Relaxed surfaces of MnFeCo2 (P4/mmm)

Miller indices refer to the conventional cell with roughly a = 4.0 Å, c = 2.8 Å. A slab's termination, or an adsorbate's site, needn't be the most stable one. Unless it was free, the lattice is the bulk crystal's, which may come from another functional.

A (100) slab with O added as an adsorbate (24 Co, 12 Fe, 12 Mn and 1 O atoms, net moment 114.6 μB), relaxed in r2SCAN with the first 24 atoms held:
49
Lattice="5.6765 4.0229 0 -5.6765 4.0229 0 0 0 24.3372" pbc="T T F"
Co -4.257 4.023 5.835
Co -1.419 4.023 5.835
Co 1.419 4.023 5.835
Co 4.257 4.023 5.835
Fe -2.838 2.011 5.963
Fe 0 2.011 5.963
Fe 2.838 2.011 5.963
Fe 0 6.034 5.963
Mn 0 0 7.879
Co -1.419 2.011 7.892
Co 1.419 2.011 7.892
Mn -2.838 4.023 7.879
Mn 0 4.023 7.879
Mn 2.838 4.023 7.879
Co -1.419 6.034 7.892
Co 1.419 6.034 7.892
Fe -2.838 2.011 9.913
Fe 0 2.011 9.913
Fe 2.838 2.011 9.913
Co -4.257 4.023 9.913
Co -1.419 4.023 9.913
Co 1.419 4.023 9.913
Co 4.257 4.023 9.913
Fe 0 6.034 9.913
Co -1.419 2.011 11.923
Co 1.419 2.01 11.921
Mn -2.833 4.023 11.922
Mn 0.005 4.023 11.923
Mn 2.833 4.023 11.923
Mn 5.671 4.023 11.922
Co -1.419 6.034 11.923
Co 1.419 6.036 11.921
Fe -2.841 2.013 13.949
Fe 0.003 2.009 13.949
Fe 2.835 2.009 13.949
Co -4.257 4.023 13.925
Co -1.407 4.023 13.935
Co 4.245 4.023 13.935
Fe 0.003 6.036 13.949
Co 1.419 4.023 13.95
Co -1.419 2.011 15.897
Mn -2.796 4.023 15.928
Mn 5.634 4.023 15.928
Co -1.419 6.034 15.897
Co 1.419 1.943 15.953
Mn 0.021 4.023 15.954
Mn 2.818 4.023 15.954
Co 1.419 6.103 15.953
O -4.257 4.023 17.043

A (100) slab with O added as an adsorbate (24 Co, 12 Fe, 12 Mn and 1 O atoms, net moment 116.3 μB), relaxed in r2SCAN with the first 24 atoms held:
49
Lattice="5.6765 4.0229 0 -5.6765 4.0229 0 0 0 24.3372" pbc="T T F"
Mn 0 0 5.897
Co -1.419 2.011 5.906
Co 1.419 2.011 5.906
Mn -2.838 4.023 5.897
Mn 0 4.023 5.897
Mn 2.838 4.023 5.897
Co -1.419 6.034 5.906
Co 1.419 6.034 5.906
Fe -2.838 2.011 7.888
Fe 0 2.011 7.888
Fe 2.838 2.011 7.888
Co -4.257 4.023 7.899
Co -1.419 4.023 7.899
Co 1.419 4.023 7.899
Co 4.257 4.023 7.899
Fe 0 6.034 7.888
Mn 0 0 9.913
Co -1.419 2.011 9.913
Co 1.419 2.011 9.913
Mn -2.838 4.023 9.913
Mn 0 4.023 9.913
Mn 2.838 4.023 9.913
Co -1.419 6.034 9.913
Co 1.419 6.034 9.913
Fe -2.839 2.011 11.912
Fe -0.001 2.011 11.914
Co -4.257 4.021 11.935
Co -1.419 4.023 11.934
Co 1.419 4.025 11.935
Co 4.257 4.023 11.934
Fe -2.837 6.034 11.914
Fe 0 6.034 11.912
Co -1.437 2.011 13.943
Co 1.419 2.011 13.928
Co -1.401 6.034 13.943
Co 1.419 6.034 13.947
Mn 0.005 0.008 13.96
Mn -2.844 4.031 13.96
Mn 0.005 4.015 13.96
Mn 2.833 4.015 13.96
Fe -0.078 2.011 15.907
Fe -2.76 6.034 15.907
Fe 0.012 6.034 15.868
Fe 2.827 6.034 15.868
Co -1.419 4.023 15.97
Co 4.257 4.023 15.97
Co 1.419 3.977 16.06
Co -4.257 4.069 16.06
O 1.419 2.011 17.023

A (100) slab with O added as an adsorbate (24 Co, 12 Fe, 12 Mn and 1 O atoms, net moment 114.5 μB), relaxed in r2SCAN with the first 24 atoms held:
49
Lattice="5.6765 4.0229 0 -5.6765 4.0229 0 0 0 24.3372" pbc="T T F"
Co -4.257 4.023 5.835
Co -1.419 4.023 5.835
Co 1.419 4.023 5.835
Co 4.257 4.023 5.835
Fe -2.838 2.011 5.963
Fe 0 2.011 5.963
Fe 2.838 2.011 5.963
Fe 0 6.034 5.963
Mn 0 0 7.879
Co -1.419 2.011 7.892
Co 1.419 2.011 7.892
Mn -2.838 4.023 7.879
Mn 0 4.023 7.879
Mn 2.838 4.023 7.879
Co -1.419 6.034 7.892
Co 1.419 6.034 7.892
Fe -2.838 2.011 9.913
Fe 0 2.011 9.913
Fe 2.838 2.011 9.913
Co -4.257 4.023 9.913
Co -1.419 4.023 9.913
Co 1.419 4.023 9.913
Co 4.257 4.023 9.913
Fe 0 6.034 9.913
Co -1.419 2.011 11.922
Co 1.419 2.01 11.921
Mn -2.833 4.023 11.922
Mn 0.005 4.023 11.923
Mn 2.834 4.023 11.924
Mn 5.672 4.023 11.923
Co -1.419 6.035 11.922
Co 1.419 6.036 11.92
Fe -2.841 2.017 13.949
Fe 0.003 2.013 13.949
Co -4.259 4.023 13.925
Co -1.409 4.022 13.932
Co 4.245 4.022 13.939
Fe 0.004 6.034 13.947
Co 1.422 4.022 13.95
Fe -2.84 6.029 13.951
Co -1.42 2.043 15.894
Mn -2.8 4.026 15.948
Mn 5.63 4.027 15.925
Co -1.412 6.01 15.894
Co 1.416 6.1 15.948
Co 1.417 1.948 15.952
Mn 0.022 4.022 15.96
Mn 2.825 4.022 15.952
O -4.266 4.153 17.046

A (100) slab (24 Co, 12 Fe and 12 Mn atoms, net moment 115.9 μB), relaxed in r2SCAN with the first 24 atoms held:
48
Lattice="5.6765 4.0229 0 -5.6765 4.0229 0 0 0 24.3372" pbc="T T F"
Co -4.257 4.023 5.835
Co -1.419 4.023 5.835
Co 1.419 4.023 5.835
Co 4.257 4.023 5.835
Fe -2.838 2.011 5.963
Fe 0 2.011 5.963
Fe 2.838 2.011 5.963
Fe 0 6.034 5.963
Mn 0 0 7.879
Co -1.419 2.011 7.892
Co 1.419 2.011 7.892
Mn -2.838 4.023 7.879
Mn 0 4.023 7.879
Mn 2.838 4.023 7.879
Co -1.419 6.034 7.892
Co 1.419 6.034 7.892
Fe -2.838 2.011 9.913
Fe 0 2.011 9.913
Fe 2.838 2.011 9.913
Co -4.257 4.023 9.913
Co -1.419 4.023 9.913
Co 1.419 4.023 9.913
Co 4.257 4.023 9.913
Fe 0 6.034 9.913
Mn -0.001 0 11.922
Co -1.419 2.011 11.921
Co 1.419 2.012 11.921
Mn -2.838 4.023 11.92
Mn 0.001 4.023 11.922
Mn 2.838 4.023 11.924
Co -1.419 6.035 11.921
Co 1.419 6.034 11.921
Fe -2.838 2.014 13.948
Fe -0.001 2.012 13.948
Co -4.257 4.023 13.934
Co -1.42 4.023 13.935
Co 1.418 4.023 13.941
Co 4.258 4.023 13.941
Fe -2.838 6.032 13.948
Fe -0.001 6.033 13.949
Mn 0 0 15.938
Co -1.42 2.022 15.93
Co 1.419 2.001 15.929
Mn -2.84 4.023 15.943
Mn 0 4.022 15.939
Mn 2.838 4.022 15.935
Co -1.42 6.023 15.93
Co 1.419 6.044 15.929
